Relaxed structures from a DFT study of an N vacancy near the interface of Si3N4 on Si(001)

They can include metastable forms and reference structures, such as a clean host or a free molecule. Learned potentials proposed many of the starting structures, and made any amorphous part.

A reaction's end (H19N71Si163, charge +2), relaxed in r2SCAN:
253
Lattice="11.5491 0 0 0 11.5491 0 0.5542 0.4135 28.1478" pbc="T T T"
N 6.838 3.529 0.024
N 11.374 5.044 0.079
Si 6.578 8.938 0.087
N 6.573 10.622 0.168
H 0.084 6.004 0.274
N 4.016 3.982 0.486
N 4.155 0.186 0.614
Si 9.732 0.447 0.826
Si 9.909 4.556 0.983
Si 9.727 8.448 0.981
Si 2.46 3.485 1.165
Si 5.628 3.807 1.222
Si 2.807 7.733 1.333
Si 2.539 11.515 1.274
Si 5.649 11.403 1.455
Si 5.202 7.826 1.563
Si 9.972 2.373 2.223
Si 2.108 5.678 2.354
Si 9.759 6.384 2.383
Si 5.88 5.806 2.523
Si 9.632 10.193 2.487
Si 5.986 1.925 2.582
Si 2.154 9.633 2.597
Si 2.263 1.819 2.713
Si 5.716 9.663 2.956
Si 8.033 2.171 3.719
Si 0.172 6.064 3.709
Si 0.198 2.161 3.794
Si 7.866 6.056 3.78
Si 0.092 9.886 3.777
Si 3.954 5.777 3.893
Si 7.827 9.847 3.961
Si 4.142 1.942 4.06
Si 3.833 9.735 4.234
Si 0.177 4.119 5.114
Si 7.925 4.084 5.115
Si 0.156 7.933 5.147
Si 0.158 0.234 5.189
Si 7.888 0.28 5.215
Si 7.849 7.891 5.249
Si 4.039 3.936 5.306
Si 3.939 7.701 5.327
Si 4.001 0.131 5.49
Si 9.821 4.068 6.513
Si 9.801 0.193 6.587
Si 2.055 4.044 6.564
Si 6.016 4.042 6.556
Si 5.923 7.848 6.598
Si 2.009 7.856 6.615
Si 9.803 7.869 6.557
Si 2.007 0.217 6.675
Si 6.01 0.198 6.673
Si 9.804 2.159 7.904
Si 9.806 5.957 7.93
Si 9.797 9.788 7.937
Si 2.032 2.162 7.976
Si 5.972 2.156 7.969
Si 2.043 5.944 7.959
Si 5.963 5.942 7.953
Si 2.06 9.789 7.96
Si 5.965 9.772 7.961
Si 4.002 2.165 9.279
Si 7.904 2.159 9.302
Si 11.678 2.158 9.33
Si 11.698 5.944 9.333
Si 4.002 5.974 9.274
Si 7.883 5.963 9.301
Si 4.012 9.798 9.286
Si 7.878 9.761 9.322
Si 11.709 9.78 9.329
Si 4.008 0.202 10.584
Si 7.884 0.199 10.592
Si 11.705 0.198 10.623
Si 3.99 4.082 10.656
Si 7.881 4.077 10.693
Si 11.705 4.06 10.72
Si 7.872 7.843 10.713
Si 4.008 7.873 10.672
Si 11.716 7.856 10.705
Si 2.098 0.222 11.947
Si 5.942 0.237 11.909
Si 5.912 4.1 12.005
Si 9.785 11.693 11.964
Si 2.1 4.082 12.064
Si 9.793 4.073 12.072
Si 9.8 7.843 12.071
Si 2.1 7.867 12.073
Si 5.918 7.869 12.062
Si 2.138 2.119 13.345
Si 9.78 2.071 13.277
Si 5.872 2.151 13.285
Si 2.055 9.868 13.311
Si 5.977 9.892 13.272
Si 9.78 9.793 13.364
Si 5.89 5.943 13.489
Si 2.102 5.958 13.519
Si 9.853 5.962 13.506
Si 7.81 2.039 14.543
Si 4.032 10.019 14.541
Si 11.717 2.025 14.581
Si 7.847 9.798 14.7
Si 11.703 9.787 14.712
Si 4.036 2.2 14.776
Si 7.868 5.95 14.776
Si 11.766 5.948 14.957
Si 3.992 5.993 14.976
Si 7.982 3.887 15.945
Si 4.101 8.204 15.931
Si 11.646 11.734 16.017
Si 7.821 11.772 15.997
Si 4.006 0.264 16.094
Si 11.704 3.805 16.063
Si 7.8 7.876 16.107
Si 11.846 7.981 16.24
Si 3.887 3.946 16.435
H 9.625 9.793 17.153
Si 9.697 0.691 17.296
Si 9.799 3.17 17.277
Si 6.128 3.99 17.288
Si 9.752 8.3 17.305
Si 5.905 8.395 17.401
Si 2.373 8.634 17.393
Si 5.966 11.559 17.412
Si 2.002 11.768 17.386
Si 1.774 3.325 17.707
N 6.076 9.975 18.127
N 2.14 10.222 18.248
N 1.671 1.649 18.477
N 2.792 7.35 18.526
N 5.838 1.244 18.695
H 4.846 1.492 18.661
N 5.643 7.245 18.675
H 6.816 9.964 18.838
N 9.789 4 18.875
N 6.647 4.385 18.877
N 1.305 4.525 18.922
H 11.599 7.167 18.929
H 6.473 6.792 19.037
N 3.999 4.953 19.419
Si 4.191 6.708 19.378
Si 9.967 11.143 19.399
Si 1.387 7.289 19.54
N 11.167 9.869 19.459
Si 8.214 4.106 19.64
Si 9.841 8.704 19.613
Si 11.317 4.249 19.759
Si 1.288 10.113 19.783
Si 0.809 1.365 20.039
Si 5.341 4.071 20.122
N 8.778 10.082 20.114
N 10.707 0.856 20.23
Si 6.253 1.799 20.286
Si 2.444 4.822 20.261
H 10.089 1.635 20.425
N 1.719 8.696 20.529
N 7.705 2.681 20.583
N 0.515 2.927 20.654
N 1.775 6.284 20.824
N 1.632 11.525 20.788
H 4.059 10.268 20.862
N 9.293 7.766 20.986
H 6.161 8.812 20.972
N 8.369 5.068 21.076
N 4.213 7.04 21.163
N 10.933 5.055 21.273
Si 2.644 7.665 21.523
N 5.934 0.723 21.618
H 6.568 5.396 21.604
Si 8.388 9.246 21.603
N 5.737 4.806 21.65
Si 9.591 6.162 21.691
N 6.65 9.317 21.71
N 3.104 4.27 21.783
N 4.028 10.412 21.873
Si 11.233 3.467 22.04
Si 8.281 3.6 21.984
Si 4.316 5.58 22.193
Si 2.65 11.432 22.219
N 9.751 2.744 22.329
Si 5.708 10.594 22.349
N 3.186 1.568 22.381
Si 4.858 1.692 22.491
H 11.602 8.762 22.483
H 11.038 11.553 22.814
Si 2.482 3.099 22.877
N 11.317 7.957 23.03
N 2.445 8.065 23.096
N 0.803 3.012 23.218
N 8.984 9.546 23.236
N 9.287 6.419 23.419
N 7.993 3.813 23.689
Si 9.835 8.082 23.837
N 2.115 10.83 23.796
N 10.908 11.523 23.825
N 8.226 0.941 23.882
Si 9.102 2.415 23.888
N 4.235 5.893 23.886
Si 1.124 7.417 23.906
N 5.458 2.05 23.998
N 6.055 10.846 24.04
N 1.373 5.769 24.053
H 4.482 7.933 24.196
Si 9.251 11.078 24.207
Si 2.688 9.227 24.314
N 3.08 3.513 24.404
H 0.61 5.266 24.504
Si 8.386 5.332 24.486
Si 6.639 0.866 24.556
N 4.334 8.824 24.659
Si 2.827 5.203 24.753
Si 0.818 11.533 24.79
Si 11.978 2.733 24.856
N 7.032 6.297 24.886
Si 5.484 5.65 25.036
N 10.271 2.525 25.052
Si 4.437 2.825 25.204
N 1.419 8.418 25.304
Si 5.571 9.754 25.322
N 1.301 1.483 25.545
N 10.111 8.397 25.552
N 11.943 4.09 25.892
N 5.221 4.173 25.851
N 8.82 10.834 25.876
N 9.101 4.884 26.008
Si 10.299 3.731 26.246
N 11.925 10.695 26.155
N 6.587 0.991 26.267
N 6.989 8.845 26.277
Si 11.684 9.019 26.267
N 3.916 1.725 26.389
Si 6.764 7.088 26.446
Si 8.829 9.216 26.367
N 2.796 5.365 26.486
N 4.73 10.569 26.529
N 5.171 6.566 26.556
Si 2.283 1.716 26.989
H 4.045 10.013 27.027
Si 5.029 0.609 27.057
Si 4.418 5.126 27.107
Si 8.025 11.921 27.093
Si 1.399 4.59 27.163
H 10.252 3.242 27.619
Si 8.569 5.076 27.686
N 7.779 6.578 27.684
Si 12.003 11.057 27.843
N 9.06 1.329 27.922
N 2.041 3.2 27.945
H 2.987 8.338 28.048
N 11.612 9.226 28.03
N 2.031 11.879 28.024
H 7.735 2.976 28.134
H 8.368 7.3 28.089
N 8.852 8.984 28.07

A reaction's end (H19N71Si163, charge +2), relaxed in HSE06:
253
Lattice="11.5491 0 0 0 11.5491 0 0.5542 0.4135 28.1478" pbc="T T T"
N 6.884 3.528 0.026
N 11.43 5.027 0.062
Si 6.578 8.939 0.069
N 6.565 10.626 0.137
H 0.119 5.994 0.242
N 4.062 3.962 0.445
N 4.168 0.216 0.577
Si 9.727 0.456 0.825
Si 9.959 4.548 0.964
Si 9.731 8.47 0.982
Si 2.504 3.487 1.136
Si 5.66 3.805 1.209
Si 2.558 11.531 1.246
Si 2.827 7.731 1.349
Si 5.651 11.41 1.428
Si 5.22 7.824 1.569
Si 9.984 2.371 2.226
Si 2.139 5.666 2.348
Si 9.789 6.378 2.367
Si 5.901 5.798 2.521
Si 9.639 10.203 2.496
Si 5.999 1.921 2.579
Si 2.173 9.647 2.585
Si 2.283 1.825 2.698
Si 5.723 9.674 2.945
Si 8.045 2.161 3.727
Si 0.195 6.046 3.705
Si 0.216 2.148 3.794
Si 7.892 6.042 3.775
Si 0.108 9.88 3.777
Si 3.975 5.764 3.891
Si 7.832 9.846 3.965
Si 4.154 1.932 4.061
Si 3.842 9.732 4.232
Si 0.187 4.104 5.12
Si 7.936 4.073 5.125
Si 0.171 7.918 5.145
Si 0.171 0.221 5.199
Si 7.898 0.27 5.231
Si 7.862 7.878 5.245
Si 4.047 3.924 5.312
Si 3.95 7.691 5.32
Si 4.006 0.122 5.499
Si 9.832 4.048 6.529
Si 9.813 0.173 6.605
Si 2.062 4.024 6.576
Si 6.022 4.025 6.565
Si 2.022 7.833 6.617
Si 5.933 7.828 6.597
Si 9.814 7.848 6.559
Si 2.014 0.195 6.696
Si 6.014 0.181 6.687
Si 9.812 2.138 7.928
Si 9.811 5.939 7.946
Si 2.033 2.143 7.996
Si 5.973 2.14 7.983
Si 2.047 5.924 7.973
Si 5.964 5.924 7.962
Si 5.969 9.745 7.97
Si 2.065 9.754 7.976
Si 9.806 9.759 7.954
Si 4.004 2.141 9.3
Si 7.902 2.139 9.319
Si 4.005 5.946 9.291
Si 7.881 5.937 9.315
Si 7.878 9.726 9.336
Si 4.017 9.759 9.303
Si 11.683 2.13 9.365
Si 11.703 5.92 9.356
Si 11.714 9.729 9.355
Si 4.011 0.167 10.594
Si 7.878 0.168 10.598
Si 11.716 11.697 10.641
Si 3.99 4.057 10.684
Si 7.868 4.054 10.716
Si 4.007 7.836 10.703
Si 7.86 7.808 10.74
Si 11.703 4.041 10.755
Si 11.71 7.81 10.763
Si 5.939 0.2 11.922
Si 2.11 0.175 11.972
Si 5.904 4.068 12.046
Si 9.781 11.646 11.959
Si 9.777 4.05 12.098
Si 2.104 4.058 12.101
Si 2.111 7.82 12.125
Si 5.91 7.815 12.105
Si 9.77 7.777 12.123
Si 9.793 2.025 13.258
Si 5.877 2.103 13.307
Si 5.968 9.853 13.289
Si 2.145 2.079 13.358
Si 2.075 9.83 13.358
Si 9.747 9.755 13.374
Si 2.118 5.916 13.594
Si 5.869 5.897 13.56
Si 9.778 5.9 13.594
Si 7.844 1.962 14.522
Si 11.715 2.008 14.578
Si 4.061 9.973 14.611
Si 7.815 9.731 14.734
Si 11.674 9.785 14.697
Si 4.033 2.157 14.793
Si 7.79 5.8 14.928
Si 11.739 5.919 14.977
Si 4.002 5.899 15.1
Si 4.075 8.164 16.033
Si 7.795 11.719 16
Si 11.616 11.723 16.014
Si 3.984 0.251 16.146
Si 7.874 3.675 16.058
Si 11.711 3.781 16.071
Si 7.758 7.814 16.168
Si 11.773 7.988 16.214
Si 3.982 3.8 16.538
H 9.561 9.819 17.128
Si 9.671 0.679 17.292
Si 9.811 3.132 17.276
Si 9.706 8.332 17.315
Si 2.237 8.752 17.345
Si 1.958 11.8 17.394
Si 5.91 8.446 17.501
Si 5.947 11.661 17.469
Si 6.151 3.225 17.612
Si 1.811 3.301 17.691
N 6.059 10.053 18.244
N 2.068 10.275 18.271
N 1.639 1.653 18.469
N 2.602 7.552 18.535
N 6.128 1.596 18.587
N 6.813 4.472 18.742
N 9.854 3.983 18.872
N 1.377 4.528 18.901
H 6.846 10.045 18.905
H 11.458 7.179 18.963
N 5.654 7.302 19.009
N 4.025 5.31 19.278
Si 3.934 7.034 19.446
N 11.119 9.902 19.427
Si 9.934 11.179 19.404
Si 8.289 4.134 19.626
Si 5.701 5.403 19.607
Si 1.238 7.377 19.577
Si 9.81 8.743 19.613
Si 11.383 4.253 19.742
H 6.049 7.856 19.778
Si 1.222 10.166 19.808
Si 0.813 1.377 20.029
N 10.707 0.879 20.218
Si 2.536 4.912 20.168
N 8.755 10.118 20.158
Si 6.49 1.669 20.263
H 10.114 1.664 20.451
N 7.732 2.742 20.603
N 0.547 2.936 20.634
N 1.532 8.743 20.616
N 1.775 6.329 20.768
N 1.616 11.549 20.807
H 4.049 10.251 20.87
N 9.326 7.786 20.993
N 8.446 5.088 21.064
H 5.29 2.768 21.153
N 4.088 7.268 21.196
N 10.992 5.073 21.255
N 5.815 5.312 21.309
N 6.031 0.575 21.501
Si 2.498 7.733 21.576
Si 8.401 9.231 21.622
N 3.191 4.35 21.677
H 6.723 5.496 21.707
Si 9.663 6.184 21.691
N 6.649 9.229 21.668
N 4.032 10.419 21.875
Si 11.291 3.488 22.02
Si 8.367 3.631 21.974
H 6.192 8.367 21.961
Si 4.336 5.707 22.086
Si 2.682 11.477 22.218
N 3.259 1.588 22.274
Si 4.966 1.731 22.283
N 9.809 2.757 22.313
Si 5.727 10.556 22.299
H 11.636 8.758 22.548
Si 2.567 3.127 22.755
H 11.057 11.554 22.81
N 11.341 7.941 23.07
N 0.887 3.048 23.17
N 2.421 8.091 23.154
N 9.012 9.534 23.246
N 9.323 6.421 23.413
N 8.034 3.824 23.66
N 4.326 5.892 23.802
N 2.135 10.863 23.799
N 10.926 11.525 23.818
N 8.262 0.937 23.859
N 5.507 2.005 23.87
Si 9.144 2.407 23.865
Si 9.855 8.083 23.856
Si 1.134 7.425 23.988
N 6.082 10.815 24.003
N 1.436 5.781 24.053
Si 9.275 11.074 24.205
N 3.157 3.515 24.294
H 4.446 7.919 24.25
Si 2.689 9.268 24.341
Si 6.653 0.846 24.498
H 0.701 5.244 24.51
Si 8.438 5.329 24.48
Si 2.908 5.186 24.689
N 4.332 8.834 24.672
Si 0.497 2.764 24.805
Si 0.832 11.558 24.784
N 7.087 6.3 24.864
N 10.334 2.55 25.001
Si 5.543 5.636 24.989
Si 4.497 2.789 25.087
Si 5.59 9.76 25.308
N 1.429 8.45 25.355
N 1.335 1.506 25.517
N 10.123 8.408 25.566
N 5.269 4.144 25.766
N 11.991 4.107 25.858
N 8.827 10.835 25.866
N 9.143 4.871 25.997
N 6.606 0.99 26.214
Si 10.355 3.727 26.223
N 11.92 10.735 26.154
N 3.953 1.73 26.316
N 7.002 8.838 26.274
Si 11.68 9.062 26.284
N 2.861 5.326 26.425
Si 6.799 7.076 26.429
Si 8.835 9.224 26.371
N 5.217 6.523 26.511
N 4.757 10.578 26.514
Si 2.33 1.728 26.949
Si 5.056 0.623 27.018
Si 4.474 5.069 27.049
H 4.074 10.025 27.014
Si 1.456 4.588 27.128
Si 8.029 11.926 27.07
H 10.316 3.216 27.592
Si 8.61 5.071 27.675
N 7.817 6.573 27.667
Si 12.011 11.096 27.841
N 9.061 1.325 27.913
N 2.093 3.203 27.916
N 11.609 9.274 28.034
N 2.05 11.903 27.998
H 7.783 2.976 28.138
H 8.391 7.303 28.075
H 3.015 8.324 28.062
N 8.854 8.991 28.071

A reaction's end (H19N71Si163, charge +2), relaxed in HSE06:
253
Lattice="11.5491 0 0 0 11.5491 0 0.5542 0.4135 28.1478" pbc="T T T"
N 6.844 3.539 0.026
N 11.386 5.022 0.086
Si 6.569 8.944 0.071
N 6.549 10.629 0.139
H 0.088 5.983 0.275
N 4.028 3.973 0.476
N 4.151 0.194 0.591
Si 9.719 0.446 0.827
Si 9.917 4.549 0.992
Si 9.723 8.46 0.974
Si 2.473 3.485 1.161
Si 5.634 3.809 1.226
Si 2.539 11.519 1.262
Si 2.815 7.732 1.352
Si 5.64 11.407 1.44
Si 5.208 7.827 1.571
Si 9.966 2.365 2.231
Si 2.118 5.672 2.359
Si 9.768 6.385 2.381
Si 5.886 5.805 2.528
Si 9.634 10.194 2.491
Si 5.983 1.921 2.584
Si 2.162 9.64 2.599
Si 2.265 1.815 2.711
Si 5.718 9.671 2.951
Si 8.03 2.16 3.73
Si 0.178 6.055 3.713
Si 0.199 2.151 3.799
Si 7.875 6.049 3.783
Si 0.097 9.881 3.782
Si 3.961 5.77 3.896
Si 7.828 9.845 3.964
Si 4.141 1.933 4.065
Si 3.838 9.735 4.237
Si 0.177 4.109 5.12
Si 7.926 4.076 5.123
Si 0.16 0.225 5.201
Si 7.891 0.27 5.23
Si 0.161 7.925 5.151
Si 4.041 3.928 5.312
Si 3.944 7.696 5.325
Si 7.852 7.884 5.25
Si 4.001 0.125 5.503
Si 9.822 4.056 6.524
Si 9.804 0.179 6.605
Si 2.057 4.032 6.571
Si 6.017 4.03 6.565
Si 2.016 7.843 6.618
Si 5.926 7.835 6.602
Si 9.805 7.856 6.561
Si 2.006 0.202 6.694
Si 6.01 0.185 6.688
Si 9.806 2.148 7.92
Si 9.806 5.946 7.941
Si 5.973 2.146 7.983
Si 2.031 2.153 7.99
Si 2.046 5.932 7.966
Si 5.963 5.93 7.962
Si 2.061 9.765 7.975
Si 5.965 9.753 7.973
Si 9.799 9.767 7.952
Si 7.904 2.147 9.319
Si 4.003 2.152 9.294
Si 7.881 5.946 9.315
Si 11.702 5.932 9.341
Si 4.003 5.955 9.286
Si 7.877 9.735 9.337
Si 11.709 9.742 9.348
Si 4.013 9.771 9.303
Si 11.678 2.149 9.351
Si 4.009 0.181 10.591
Si 7.884 0.177 10.599
Si 11.709 0.17 10.62
Si 3.993 4.068 10.676
Si 7.876 4.062 10.713
Si 11.706 4.059 10.741
Si 4.008 7.845 10.696
Si 7.865 7.817 10.738
Si 11.714 7.819 10.746
Si 2.095 0.197 11.95
Si 5.942 0.215 11.916
Si 5.909 4.081 12.036
Si 9.793 11.661 11.959
Si 2.104 4.076 12.087
Si 9.789 4.068 12.091
Si 2.109 7.829 12.111
Si 5.911 7.829 12.096
Si 9.784 7.788 12.11
Si 9.802 2.046 13.252
Si 2.134 2.097 13.339
Si 5.878 2.12 13.3
Si 2.062 9.849 13.322
Si 5.971 9.868 13.277
Si 9.783 9.76 13.363
Si 5.879 5.91 13.547
Si 2.128 5.928 13.585
Si 9.795 5.919 13.587
Si 7.851 2.007 14.511
Si 11.718 2.007 14.581
Si 4.034 10.01 14.562
Si 7.848 9.752 14.691
Si 11.704 9.766 14.713
Si 4.017 2.179 14.768
Si 7.805 5.858 14.911
Si 11.756 5.919 14.975
Si 4.016 5.926 15.085
Si 7.83 11.738 15.946
Si 7.879 3.739 16.039
Si 4.117 8.209 15.965
Si 11.642 11.713 16.013
Si 3.997 0.27 16.109
Si 11.694 3.78 16.075
Si 7.769 7.876 16.148
Si 11.841 7.963 16.245
Si 3.976 3.815 16.516
H 9.631 9.8 17.152
Si 9.689 0.67 17.275
Si 9.785 3.133 17.276
Si 9.747 8.304 17.3
Si 2.358 8.652 17.392
Si 5.985 11.71 17.393
Si 1.991 11.767 17.388
Si 5.901 8.542 17.453
Si 6.153 3.245 17.561
Si 1.793 3.289 17.683
N 6.07 10.143 18.189
N 2.131 10.225 18.259
N 1.638 1.635 18.477
N 6.165 1.604 18.468
N 2.779 7.394 18.561
N 5.659 7.373 18.731
H 6.425 6.719 18.838
H 6.863 10.114 18.84
N 9.794 3.973 18.885
N 6.688 4.376 18.861
N 1.308 4.517 18.905
H 11.589 7.165 18.937
N 4.028 5.041 19.434
Si 4.202 6.799 19.378
N 11.161 9.872 19.447
Si 9.959 11.141 19.376
Si 1.371 7.317 19.557
Si 9.844 8.705 19.603
Si 8.228 4.11 19.657
Si 11.317 4.234 19.747
Si 1.27 10.127 19.777
Si 0.787 1.36 20.022
Si 5.427 4.199 20.07
N 8.782 10.074 20.104
N 10.691 0.849 20.227
Si 6.28 1.852 20.187
Si 2.441 4.899 20.165
H 10.076 1.63 20.41
N 7.692 2.72 20.644
N 1.673 8.713 20.556
N 0.507 2.919 20.652
N 1.786 6.299 20.842
H 4.051 10.321 20.835
N 1.619 11.531 20.79
H 6.22 8.837 20.896
N 9.322 7.777 20.995
N 8.38 5.09 21.091
N 4.199 7.128 21.171
H 3.794 3.541 21.324
N 10.943 5.057 21.262
N 5.906 0.697 21.469
Si 2.621 7.707 21.533
N 5.754 4.908 21.623
H 6.634 5.43 21.621
Si 8.407 9.247 21.593
N 3.114 4.218 21.708
Si 9.609 6.175 21.694
N 6.665 9.303 21.685
N 4.024 10.42 21.851
Si 11.225 3.475 22.025
Si 8.289 3.627 22.005
Si 4.39 5.73 22.183
Si 2.643 11.43 22.203
N 9.752 2.767 22.349
Si 5.718 10.584 22.292
N 3.194 1.58 22.352
Si 4.887 1.66 22.412
H 11.614 8.723 22.462
H 11.034 11.581 22.81
Si 2.438 3.043 22.915
N 11.327 7.943 23.04
N 2.445 8.071 23.112
N 0.782 3.027 23.226
N 8.997 9.552 23.229
N 9.294 6.427 23.424
N 7.996 3.827 23.707
Si 9.84 8.091 23.832
N 2.116 10.841 23.786
N 10.909 11.545 23.819
N 8.234 0.945 23.866
N 5.469 2.028 23.931
Si 9.1 2.425 23.898
N 4.252 5.907 23.875
Si 1.13 7.417 23.923
N 1.408 5.763 24.039
N 6.064 10.844 23.989
H 4.469 7.944 24.202
Si 9.256 11.082 24.197
Si 2.683 9.243 24.321
N 3.108 3.518 24.37
Si 6.647 0.855 24.524
H 0.65 5.246 24.48
Si 8.402 5.343 24.495
N 4.33 8.839 24.655
Si 2.853 5.201 24.751
Si 0.817 11.542 24.779
Si 11.955 2.733 24.868
N 7.042 6.302 24.887
Si 5.503 5.645 25.033
N 10.259 2.535 25.072
Si 4.461 2.803 25.162
N 1.417 8.426 25.31
Si 5.583 9.765 25.294
N 1.312 1.493 25.526
N 10.111 8.413 25.546
N 5.222 4.161 25.817
N 11.947 4.097 25.887
N 8.81 10.84 25.86
N 9.113 4.905 26.019
N 11.925 10.71 26.145
N 6.587 0.993 26.233
Si 10.302 3.748 26.262
N 6.988 8.848 26.264
Si 11.675 9.037 26.262
N 3.925 1.717 26.351
Si 6.767 7.091 26.445
Si 8.825 9.226 26.36
N 2.81 5.351 26.475
N 5.181 6.544 26.544
N 4.741 10.574 26.501
Si 5.039 0.607 27.039
Si 2.299 1.716 26.974
H 4.064 10.011 26.997
Si 4.43 5.101 27.095
Si 8.02 11.925 27.078
Si 1.41 4.579 27.162
H 10.258 3.242 27.632
Si 8.572 5.09 27.697
N 7.779 6.591 27.688
Si 11.997 11.07 27.837
N 9.053 1.323 27.918
N 2.064 3.195 27.931
N 11.6 9.248 28.017
N 2.03 11.885 28.01
H 7.743 2.988 28.135
H 8.367 7.317 28.083
H 2.998 8.334 28.067
N 8.845 8.996 28.061
